Relaxed crystal structures

La2Ni3IrGe4 (P4mm), relaxed in r2SCAN:
{"group": "P4mm", "cell": {"a": 4.259, "c": 9.709}, "sites": [["La", "1a", 0, 0, 0], ["La", "1b", 0.5, 0.5, 0.4952], ["Ni", "1a", 0, 0, 0.6191], ["Ni", "2c", 0.5, 0, 0.2495], ["Ir", "1b", 0.5, 0.5, 0.8738], ["Ge", "1a", 0, 0, 0.3684], ["Ge", "1b", 0.5, 0.5, 0.1312], ["Ge", "2c", 0.5, 0, 0.7374]]}

CaLa8Ir4 (C2/m), relaxed in r2SCAN:
{"group": "C2/m", "cell": {"a": 20.58, "b": 4.271, "c": 13.97, "beta": 131.81}, "sites": [["Ca", "2a", 0, 0, 0], ["La", "4i", 0.0429, 0, 0.7387], ["La", "4i", 0.288, 0, 0.9279], ["La", "4i", 0.3353, 0, 0.6533], ["La", "4i", 0.3642, 0, 0.4093], ["Ir", "4i", 0.1451, 0, 0.4639], ["Ir", "4i", 0.3375, 0, 0.1781]]}

CaLa8Ir4 (I4/m), relaxed in r2SCAN:
{"group": "I4/m", "cell": {"a": 12.835, "c": 4.524}, "sites": [["Ca", "2a", 0, 0, 0], ["La", "8h", 0.3636, 0.3295, 0], ["La", "8h", 0.0997, 0.376, 0], ["Ir", "8h", 0.2543, 0.0996, 0]]}

La3IrGe2 (Pnma), relaxed in r2SCAN:
{"group": "Pnma", "cell": {"a": 12.362, "b": 4.459, "c": 11.649}, "sites": [["La", "4c", 0.0565, 0.25, 0.1262], ["La", "4c", 0.2261, 0.25, 0.8009], ["La", "4c", 0.3815, 0.25, 0.0526], ["Ir", "4c", 0.126, 0.25, 0.3636], ["Ge", "4c", 0.3021, 0.25, 0.4965], ["Ge", "4c", 0.4834, 0.25, 0.8109]]}

La3IrGe2 (Pnma), relaxed in PBEsol:
{"group": "Pnma", "cell": {"a": 12.197, "b": 4.405, "c": 11.442}, "sites": [["La", "4c", 0.0543, 0.25, 0.1228], ["La", "4c", 0.2257, 0.25, 0.7984], ["La", "4c", 0.3811, 0.25, 0.0547], ["Ir", "4c", 0.1251, 0.25, 0.364], ["Ge", "4c", 0.3012, 0.25, 0.4975], ["Ge", "4c", 0.4832, 0.25, 0.8095]]}

La3IrCu5 (P-6m2), relaxed in r2SCAN:
{"group": "P-6m2", "cell": {"a": 4.288, "c": 11.797}, "sites": [["La", "1b", 0, 0, 0.5], ["La", "2g", 0, 0, 0.1625], ["Ir", "1c", "1/3", "2/3", 0], ["Cu", "1e", "2/3", "1/3", 0], ["Cu", "2h", "1/3", "2/3", 0.3376], ["Cu", "2i", "2/3", "1/3", 0.337]]}
